Relaxed structures: InAs0.875Sb0.125/In0.3125Al0.6875As0.5Sb0.5 on InAs(001)

Each layer is strained to the substrate's lattice, and an alloy is one quasirandom cell.

A superlattice of the two layers (Al15As33In33Sb15), relaxed in r2SCAN:
96
Lattice="8.6069 0 0 0 8.6069 0 0 0 36.5181" pbc="T T T"
In 0.112 4.274 0.817
In 4.189 4.325 0.786
In 4.294 8.592 0.802
In 8.594 0.042 0.874
As 2.163 0.002 2.374
As 2.161 4.303 2.435
Sb 6.444 4.328 2.38
As 6.425 8.597 2.375
In 2.179 2.135 3.928
In 2.149 6.475 3.935
In 6.421 2.073 3.975
In 6.452 6.549 4.019
As 0.006 2.137 5.425
As 4.289 2.138 5.51
As 0.017 6.474 5.496
As 4.281 6.473 5.503
In 0.007 0.034 6.985
In 4.294 0 7.038
In 4.304 4.308 7.019
In 8.604 4.274 6.966
As 2.127 0.024 8.512
As 6.477 0.021 8.52
As 2.129 4.28 8.523
As 6.477 4.281 8.528
In 2.066 6.473 9.985
In 6.549 6.46 10.011
In 2.143 2.132 10.071
In 6.463 2.143 10.094
As 0.015 2.122 11.618
As 4.287 2.095 11.602
As 0.019 6.489 11.615
Sb 4.293 6.487 11.618
In 4.212 4.192 13.143
In 0.076 4.305 13.081
In 0.013 0.004 13.21
In 4.296 0.086 13.309
As 2.134 4.284 14.709
Sb 6.461 4.278 14.727
As 2.125 0.014 14.813
As 6.485 0.027 14.789
In 2.123 2.196 16.304
In 2.169 6.406 16.275
In 6.434 6.519 16.34
In 6.489 2.09 16.408
As 0.009 6.339 17.809
As 0.034 2.241 17.911
As 4.275 2.169 17.864
As 4.29 6.44 17.878
Al 4.265 0.011 19.11
Al 4.367 4.292 19.218
Al 8.534 4.325 19.252
In 0.069 8.558 19.251
As 6.435 4.279 20.591
Sb 6.333 0.005 20.696
Sb 2.167 4.376 20.752
Sb 2.315 8.521 20.857
In 6.337 6.323 22.248
In 6.412 2.26 22.31
Al 2.312 6.42 22.429
In 2.184 2.169 22.458
Sb 0.046 6.52 23.809
As 8.554 2.098 23.855
As 4.28 6.405 23.92
As 4.349 2.192 23.966
Al 4.395 0 25.193
Al 8.481 0.114 25.29
Al 4.315 4.298 25.288
In 0 4.222 25.39
Sb 2.171 0.034 26.69
As 6.403 0.033 26.669
As 2.305 4.266 26.729
As 6.312 4.287 26.732
Al 6.405 6.461 27.961
Al 6.321 2.165 28.068
Al 2.2 6.331 28.07
Al 2.302 2.27 28.175
Sb 8.587 2.272 29.502
Sb 8.566 6.315 29.475
As 4.343 2.196 29.593
Sb 4.344 6.448 29.615
Al 4.315 0.14 30.974
Al 4.416 4.198 31.092
In 0.034 8.585 31.055
Al 8.48 4.303 31.195
Sb 6.359 0.043 32.607
As 6.413 4.247 32.564
Sb 2.18 4.344 32.583
Sb 2.293 8.563 32.643
Al 2.303 6.444 34.198
In 6.312 6.351 34.154
In 2.15 2.156 34.317
In 6.447 2.241 34.301
Sb 0.083 6.47 35.64
As 4.204 6.444 35.737
As 4.295 2.167 35.83
As 8.605 2.153 35.82
